Relaxed structures: amorphous In46Zn26Sn23W5 oxide

A learned potential made each cell by melting and quenching, and DFT then relaxed it at 0 K.

A cell of the glass, with its volume free (In18O61Sn9W2Zn10), relaxed in r2SCAN+rVV10:
100
Lattice="10.9305 0 0 0 10.9305 0 0 0 10.9305" pbc="T T T"
In 4.17 6.782 0.144
O 8.467 0.706 0.155
O 8.97 3.415 0.414
In 4.699 10.516 0.357
O 8.807 6.484 0.653
O 2.614 0.358 0.81
O 0.528 7.577 0.779
Sn 0.018 3.012 0.873
O 5.237 1.56 0.991
O 6.025 6.993 1.02
In 1.804 9.268 1.278
O 10.512 10.03 1.276
In 1.395 5.677 1.375
O 7.914 9.012 1.445
In 3.404 2.299 1.523
O 1.887 3.588 1.496
O 4.168 5.058 1.719
O 6.515 4.069 1.842
In 8.491 4.798 1.945
In 9.747 8.043 1.856
In 9.199 0.61 2.105
O 2.677 7.231 2.128
Zn 6.515 2.132 2.301
O 10.575 4.649 2.334
O 4.565 9.715 2.383
O 0.037 1.793 2.566
In 6.224 8.477 2.565
W 5.48 5.233 2.937
O 8.298 2.289 3.14
Zn 1.278 0.5 3.447
O 7.348 5.841 3.422
O 1.818 9.553 3.37
O 3.044 1.512 3.495
O 4.978 6.954 3.578
O 6.185 0.962 3.859
Zn 10.796 3.326 3.87
O 9.658 7.682 3.858
Sn 3.147 8.029 3.877
O 9.277 10.873 4.031
O 4.955 4.136 4.219
In 4.396 0.144 4.289
O 6.966 8.968 4.365
Sn 7.88 1.16 4.915
O 1.405 3.778 5.029
In 8.715 6.206 5.073
O 4.219 9.198 5.148
O 9.718 4.315 5.189
In 9.003 9.203 5.158
O 1.034 0.875 5.362
Zn 2.558 2.339 5.355
O 2.345 6.999 5.37
Zn 5.338 3.271 5.896
Sn 6.007 8.392 5.985
O 9.663 1.819 6.147
O 7.136 2.582 6.072
O 4.147 1.635 6.167
O 10.591 6.724 6.255
O 7.805 10.643 6.344
Sn 0.505 4.929 6.394
O 5.332 6.582 6.357
Zn 1.068 8.088 6.427
O 8.032 7.87 6.46
O 10.77 9.673 6.488
O 7.682 5.231 6.585
W 10.875 0.569 6.846
Sn 8.647 3.541 6.962
In 3.488 6.389 7.239
O 2.063 4.987 7.637
O 5.591 9.424 7.577
O 4.909 3.955 7.667
O 1.309 1.112 7.883
O 10.358 4.055 7.863
O 2.422 8.135 7.916
Zn 9.112 7.63 8.011
In 6.288 5.484 8.126
O 9.69 0.47 8.35
In 4.569 1.964 8.356
In 7.196 10.473 8.411
Zn 4.124 8.993 8.777
O 7.876 3.854 8.877
O 6.458 1.355 9.023
O 4.75 6.687 9.03
O 10.504 6.852 8.985
O 3.821 0.074 9.203
O 7.705 6.627 9.173
Zn 2.015 4.261 9.449
O 8.681 9.175 9.451
In 1.308 7.675 9.644
In 9.446 5.167 9.712
Sn 2.007 0.742 9.8
O 2.97 2.576 9.766
O 0.905 9.869 9.792
Zn 7.76 2.313 10.125
O 6.057 9.357 10.198
Sn 9.987 10.61 10.226
O 2.408 5.967 10.429
O 0.239 1.441 10.55
O 0.346 4.496 10.505
Sn 7.415 7.911 10.687
O 3.285 8.706 10.716

A cell of the glass, with its volume free (In18O61Sn9W2Zn10), relaxed in r2SCAN+rVV10:
100
Lattice="10.8923 0 0 0 10.8923 0 0 0 10.8923" pbc="T T T"
Zn 9.962 2.347 0.06
O 8.53 9.225 0.195
O 5.847 2.93 0.339
O 3.958 5.451 0.644
O 5.307 8.658 0.621
O 5.902 0.402 0.712
O 3.119 1.849 0.755
O 7.043 6.15 0.814
O 0.075 10.384 0.792
Zn 1.59 0.636 1.156
In 1.272 8.518 1.186
In 0.553 4.928 1.3
O 9.633 5.911 1.507
W 7.147 1.985 1.575
O 10.562 3.077 1.686
O 7.821 3.598 1.883
O 2.651 9.963 1.868
Zn 9.307 10.062 1.897
O 1.545 6.646 2.009
In 4.683 10.096 2.03
In 6.106 7.382 2.166
O 8.225 0.797 2.477
O 2.105 4.107 2.474
Sn 3.276 5.745 2.599
In 3.477 2.58 2.739
O 5.76 2.029 2.849
Sn 8.563 5.176 3.023
O 1.438 1.226 3.09
O 4.249 7.362 3.118
O 8.847 8.661 3.134
O 0.683 9.191 3.339
O 6.078 9.229 3.332
O 4.538 4.448 3.514
O 3.917 0.44 3.626
In 10.678 2.357 3.621
O 6.935 6.083 3.658
Sn 2.081 10.421 4.042
O 8.956 3.575 4.224
O 9.889 6.046 4.305
In 10.418 7.992 4.511
In 7.737 9.631 4.582
Zn 4.972 8.486 4.802
In 5.222 1.46 4.855
O 3.156 2.58 4.929
O 0.71 3.678 5.014
O 9.883 1.065 5.088
In 5.671 5.188 5.166
O 2.399 5.719 5.174
O 3.18 9.148 5.173
O 7.022 0.557 5.354
In 8.261 2.236 5.74
Zn 10.11 4.809 5.711
W 2.377 3.976 5.798
O 6.265 3.092 5.87
O 9.352 9.243 5.903
O 4.694 6.928 6.032
O 1.393 0.137 6.065
O 0.838 7.924 6.205
O 6.43 8.983 6.187
Sn 2.774 7.443 6.408
O 4.11 4.341 6.642
O 7.11 5.883 6.578
Sn 10.308 10.794 6.695
O 4.554 1.046 6.824
O 9.2 3.571 7.03
O 1.735 3.496 7.409
In 2.949 10.689 7.434
In 6.595 10.705 7.421
O 8.627 0.807 7.635
O 10.204 5.784 7.621
Sn 5.174 2.971 7.653
In 6.075 7.452 7.713
O 3.478 8.752 7.819
Sn 8.239 5.129 8.044
O 2.056 6.404 8.073
In 0.241 7.599 8.206
O 0.032 9.801 8.334
In 0.086 3.99 8.61
O 6.611 4.018 8.697
O 6.179 1.451 8.765
O 6.062 9.308 8.888
O 7.826 6.834 9.01
Zn 8.005 2.281 9.072
O 4.859 6.29 9.137
O 3.926 3.034 9.248
O 3.544 0.063 9.495
O 9.123 4.014 9.647
O 0.503 2.184 9.683
Zn 4.131 9.033 9.768
Sn 2.976 6.213 9.868
Zn 10.119 9.782 10.042
Zn 2.206 2.916 10.187
O 1.456 4.81 10.239
Sn 4.723 1.47 10.313
O 10.696 7.717 10.279
In 5.818 4.948 10.532
O 2.591 8.042 10.49
Zn 6.763 9.676 10.649
O 8.21 1.558 10.884
In 8.756 7.077 10.87

A cell of the glass, with its volume free (In18O61Sn9W2Zn10), relaxed in r2SCAN+rVV10:
100
Lattice="10.9246 0 0 0 10.9246 0 0 0 10.9246" pbc="T T T"
In 0.419 2.243 0.218
Sn 3.602 3.172 0.35
O 8.708 5.442 0.367
O 7.35 8.782 0.401
In 6.79 4.733 0.516
O 2.432 1.565 0.755
O 8.342 0.754 1.222
O 4.677 4.688 1.232
O 9.768 9.606 1.373
O 5.674 10.685 1.473
O 10.627 3.71 1.632
Sn 10.3 5.721 1.619
Sn 6.68 1.74 1.702
Zn 3.726 6.365 1.738
In 0.797 9.15 1.853
W 6.395 9.126 1.875
O 4.731 2.244 1.963
O 0.814 7.056 2.19
O 7.205 3.658 2.313
O 10.896 1.202 2.395
O 5.24 7.842 2.365
In 3.107 0.932 2.671
O 2.522 9.828 2.661
O 8.877 6.377 2.936
Sn 9.202 0.074 2.975
Zn 5.325 3.865 3.153
O 7.589 9.353 3.218
O 2.374 2.906 3.339
Sn 0.384 2.905 3.397
O 7.28 1.204 3.592
O 3.316 5.992 3.569
Zn 7.897 4.904 3.731
O 10.341 9.346 3.71
O 0.19 4.919 3.803
O 4.583 0.082 3.966
Zn 1.47 6.758 4.019
O 6.068 5.29 4.205
Zn 5.015 6.801 4.326
In 8.978 7.873 4.411
In 3.197 9.702 4.705
O 9.583 0.738 4.813
In 3.087 4.207 4.825
O 1.824 0.47 4.902
O 4.905 3.013 5.039
In 5.852 1.112 5.211
O 1.593 8.45 5.276
O 0.228 2.882 5.488
O 8.691 4.265 5.536
O 7.343 7.201 5.541
In 0.132 10.212 5.486
O 4.322 8.077 5.627
Zn 9.118 2.334 5.724
Sn 10.773 4.898 5.833
O 1.836 5.655 5.772
O 10.216 6.796 5.761
Zn 6.157 8.405 6.28
O 9.243 9.255 6.272
O 6.267 10.375 6.486
O 3.832 0.133 6.829
In 2.062 1.38 6.76
O 2.904 3.337 6.789
In 7.352 5.49 6.787
In 2.521 7.4 6.851
In 4.935 3.449 7.32
O 5.284 5.523 7.301
O 6.248 1.93 7.417
O 0.624 10.808 7.443
O 8.885 1.48 7.454
In 9.967 7.793 7.598
In 8.091 10.404 7.563
O 10.915 4.763 7.842
W 4.756 10.043 8.093
O 8.506 6.544 8.285
O 0.944 8.033 8.276
O 3.496 8.772 8.326
O 6.212 8.773 8.304
Zn 10.543 1.524 8.439
O 7.573 4.184 8.492
O 2.64 6.075 8.521
In 1.89 4.085 8.6
O 1.437 2.079 8.667
Sn 7.622 2.279 9.001
O 9.034 9.067 9.115
Zn 0.964 10.012 9.162
In 4.581 5.944 9.338
O 4.188 3.77 9.388
In 9.467 4.936 9.403
O 4.702 0.069 9.513
O 7.605 0.32 9.48
Zn 7.437 7.696 9.548
O 9.59 2.833 9.805
Sn 1.646 7.197 10.046
O 10.68 0.41 10.156
O 6.259 6.386 10.327
O 0.057 6.149 10.555
O 1.817 3.98 10.737
O 1.372 9.03 10.747
Sn 8.985 10.367 10.671
O 6.59 2.684 10.761
O 3.392 6.89 10.907

A cell of the glass, with its volume free (In18O61Sn9W2Zn10), relaxed in r2SCAN+rVV10:
100
Lattice="10.8948 0 0 0 10.8948 0 0 0 10.8948" pbc="T T T"
In 2.864 6.17 0.063
Zn 8.669 0.941 0.178
O 4.641 7.592 0.399
O 6.064 3.689 0.5
O 0.19 4.724 0.547
O 1.112 2.084 0.573
O 9.077 2.907 0.558
In 10.385 6.79 0.97
O 7.021 0.765 1.121
Zn 2.712 1.332 1.141
In 7.846 4.593 1.181
O 1.615 7.091 1.342
W 6.163 8.34 1.25
Zn 0.143 10.275 1.309
O 2.189 10.307 1.436
O 4.516 1.71 1.546
O 3.516 4.858 1.65
O 4.807 9.761 1.557
O 6.755 6.725 1.72
Sn 10.758 3.023 1.863
O 10.306 8.633 2.016
Sn 4.957 3.651 2.194
O 9.208 5.729 2.442
O 10.432 0.921 2.457
Sn 5.967 0.251 2.712
O 6.873 9.22 2.737
O 6.715 4.445 2.935
In 2.203 5.848 2.962
O 0.832 4.192 3.224
In 3.071 9.529 3.178
O 9.252 3.049 3.44
O 3.83 7.624 3.427
Zn 7.689 6.472 3.462
O 4.433 0.036 3.976
O 7.329 1.078 4.002
O 4.897 2.971 4.056
In 10.665 8.638 4.074
Sn 9.442 1.101 4.185
In 10.051 5.124 4.284
O 0.893 6.797 4.36
In 7.095 3.12 4.496
O 1.462 9.905 4.47
O 3.259 5.393 4.718
O 9.114 7.357 4.686
O 6.652 6.5 5.027
O 9.396 10.121 5.005
Sn 4.679 7.042 5.155
O 0.109 1.866 5.314
O 8.466 4.337 5.57
O 5.643 8.77 5.639
In 7.698 8.47 5.696
In 1.713 0.635 5.833
Zn 4.88 10.509 5.775
In 4.071 3.706 5.867
Sn 1.722 5.99 6.06
O 10.83 5.084 6.247
O 3.274 1.897 6.419
O 8.663 1.5 6.495
O 6.177 3.184 6.468
O 4.987 5.608 6.623
O 3.051 7.449 6.592
In 10.036 3.163 6.755
O 3.235 10.295 6.882
In 7.088 5.15 6.966
Zn 9.567 10.673 7.017
O 2.465 4.471 7.071
O 0.384 7.835 7.09
O 5.979 0.304 7.242
O 8.284 9.329 7.539
O 0.505 0.011 7.584
Sn 7.153 1.979 7.805
O 8.547 6.619 7.769
In 1.987 9.02 7.871
In 4.002 0.939 8.201
O 8.399 3.599 8.287
In 4.404 6.652 8.339
W 10.215 7.028 8.339
O 6.007 8.036 8.46
O 0.184 2.785 8.648
Zn 2.113 3.676 8.735
Sn 6.668 9.872 8.73
O 0.244 5.599 8.831
O 6.209 5.486 8.91
O 5.498 2.324 9.016
O 7.715 0.652 9.277
O 2.643 1.935 9.399
O 2.866 7.719 9.367
Sn 0.826 0.981 9.507
O 3.496 4.943 9.498
Zn 7.322 6.909 9.575
O 2.02 10.237 9.578
Zn 5.222 4.084 9.725
O 4.948 10.562 9.737
In 9.841 4.082 9.834
O 10.254 8.006 9.801
O 10.277 0.086 10.524
O 8.704 5.878 10.563
Zn 5.736 1.401 10.746
O 7.2 8.769 10.721
In 3.443 9.374 10.769

A cell of the glass, with its volume free (In18O62Sn9W2Zn11), relaxed in r2SCAN+rVV10:
102
Lattice="10.9488 0 0 0 10.9488 0 0 0 10.9488" pbc="T T T"
O 7.402 9.691 0.02
In 9.475 4.566 0.056
O 5.819 4.913 0.054
Zn 0.555 2.119 0.18
Sn 10.321 7.514 0.539
O 9.773 1.102 0.637
O 3.051 4.382 0.611
O 5.817 7.938 0.942
O 5.698 2.126 1.034
In 3.573 0.127 1.079
O 2.949 8.952 1.208
O 7.953 4.086 1.33
In 6.707 6.055 1.48
O 8.489 7.439 1.513
O 10.568 5.676 1.598
Zn 4.254 3.297 1.665
In 10.618 10.531 1.825
In 1.527 4.801 1.921
O 0.557 2.851 2.011
Sn 7.233 9.166 1.957
O 0.338 8.415 2.129
O 5.658 10.438 2.235
O 3.61 1.64 2.48
O 1.597 10.811 2.466
Zn 6.325 1.266 2.635
O 2.344 6.66 2.786
W 2.127 8.434 2.774
O 8.892 10.025 2.827
Zn 9.856 2.661 3.14
O 5.237 4.348 3.054
Zn 9.412 6.121 3.248
Sn 1.869 1.731 3.42
O 7.984 2.06 3.429
O 7.366 6.064 3.467
O 2.401 3.809 3.62
In 7.268 4.025 3.782
O 3.519 9.064 3.817
O 6.858 8.696 3.904
O 9.438 4.326 4.114
Zn 5.314 9.917 4.183
O 0.063 1.538 4.284
O 5.79 0.985 4.533
O 1.183 8.783 4.507
Sn 3.992 4.708 4.573
O 9.946 7.221 4.729
In 8.904 9.02 4.714
O 2.668 0.821 5.11
Zn 6.716 7.049 5.096
O 5.025 6.24 5.397
In 7.656 1.588 5.537
O 6.666 3.465 5.717
O 2.493 5.602 5.652
Sn 2.541 9.73 5.705
In 0.753 6.96 5.843
O 8.874 10.801 5.856
Sn 4.495 1.238 6.043
O 3.885 3.232 6.001
O 4.485 10.078 6.048
Zn 9.491 4.463 6.052
In 10.699 1.047 6.274
O 7.669 8.238 6.353
O 9.25 2.555 6.699
In 2.007 3.882 6.844
O 2.428 8.036 6.835
O 0.978 10.423 6.843
O 0.207 5.031 6.905
O 8.163 5.53 6.988
O 6.355 0.987 7.147
In 3.869 6.64 7.159
Zn 7.463 10.016 7.185
O 1.058 2.235 7.522
In 6.719 4.209 7.663
O 10.722 7.489 7.707
O 3.809 1.067 7.964
In 8.575 7.261 8.032
O 5.201 5.496 8.183
O 2.532 5.207 8.469
In 0.046 9.4 8.469
O 8.878 9.46 8.546
Zn 9.861 2.676 8.581
O 6.127 9.766 8.592
In 1.923 0.801 8.8
O 10.327 0.741 8.891
In 0.531 5.778 8.93
Sn 5.522 0.798 9.025
O 5.434 2.928 9.205
O 8.2 3.765 9.374
O 6.905 7.42 9.374
O 1.816 9.777 9.371
O 4.246 7.759 9.595
In 4.107 4.743 9.807
O 7.361 1.221 9.861
O 0.05 3.726 9.907
O 9.55 6.385 9.919
W 5.802 8.618 10.049
Sn 8.882 10.852 10.124
Zn 2.529 8.32 10.308
O 4.734 10.459 10.422
O 1.142 7 10.559
Sn 6.842 3.108 10.743
O 2.27 1.358 10.758
O 10.264 9.441 10.868

A cell of the glass, with its volume free (In18O61Sn9W2Zn10), relaxed in r2SCAN+rVV10:
100
Lattice="10.8361 0 0 0 10.8361 0 0 0 10.8361" pbc="T T T"
O 7.563 8.71 0.059
O 3.852 3.125 0.315
O 6.668 3.936 0.547
O 7.111 0.921 0.551
O 10.224 8.072 0.612
O 10.715 10.731 0.617
O 1.224 2.555 0.696
In 4.922 5.063 0.712
O 5.214 7.155 0.755
Zn 6.172 10.053 0.852
Zn 10.32 3.332 1.258
In 1.031 9.181 1.365
Zn 8.507 7.715 1.549
W 3.045 1.971 1.619
O 2.53 7.798 1.584
O 0.011 5.15 1.707
In 2.008 5.689 1.805
Sn 6.885 2.434 1.889
Zn 9.418 0.265 2.001
O 4.794 1.8 2.286
O 8.922 2.272 2.253
O 2.274 0.484 2.406
O 5.321 9.765 2.521
O 4.059 5.503 2.708
In 4.286 7.939 2.73
O 2.522 3.232 2.846
O 8.335 6.219 2.806
O 8.576 9.395 2.794
O 6.472 3.825 3.347
O 7.054 1.009 3.487
O 0.714 9.054 3.452
In 10.131 5.555 3.654
O 10.245 0.573 3.815
O 6.012 7.449 3.793
Sn 6.763 5.676 3.944
O 1.583 5.804 3.868
In 6.794 9.4 3.922
In 1.594 0.037 4.402
Sn 3.275 4.569 4.414
In 5.266 1.466 4.534
Sn 8.694 1.769 4.458
O 3.259 8.635 4.488
O 9.498 3.687 4.593
In 9.804 9.327 4.618
In 1.514 7.613 4.968
O 3.453 0.632 5.196
O 10.231 7.008 5.18
O 4.357 3.137 5.288
O 4.342 5.959 5.449
Zn 0.278 3.294 5.617
O 8.1 8.671 5.659
O 5.91 10.29 5.661
O 7.02 2.345 5.817
O 7.57 5.663 5.757
O 8.794 0.313 5.946
O 0.986 1.438 5.902
O 1.938 4.095 5.873
Zn 4.018 9.686 5.912
O 0.642 9.447 6.09
In 2.81 2.31 6.689
In 8.093 3.897 6.679
In 8.802 7.068 6.919
O 1.999 7.069 6.985
O 9.837 2.85 7.054
Sn 7.371 9.985 7.102
In 10.401 0.715 7.328
Sn 3.75 6.136 7.314
Zn 5.899 2.198 7.519
O 3.205 9.657 7.644
O 3.778 4.356 8.044
O 7.153 8.135 8.044
Sn 1.379 8.77 7.958
O 4.181 1.765 8.076
O 8.682 5.273 8.205
O 6.369 0.376 8.375
O 10.223 7.855 8.361
O 8.85 10.378 8.48
O 1.559 2.372 8.634
O 7.267 3.141 8.639
Zn 10.536 3.473 8.737
O 4.398 7.345 8.712
O 0.798 10.529 8.682
In 4.158 0.007 9.086
O 10.005 1.67 9.403
O 0.681 4.892 9.428
In 7.977 1.278 9.545
In 2.555 3.909 9.631
O 6.208 5.646 9.665
Sn 6.12 7.754 9.763
W 7.847 4.742 9.882
O 1.627 8.128 9.871
Zn 9.286 9.072 9.854
Sn 0.958 1.05 10.148
In 10.824 6.64 10.064
O 4.947 9.398 10.284
Zn 3.387 7.631 10.491
O 9.02 3.562 10.623
O 8.656 6.172 10.589
O 2.883 0.667 10.77
O 2.989 5.603 10.822
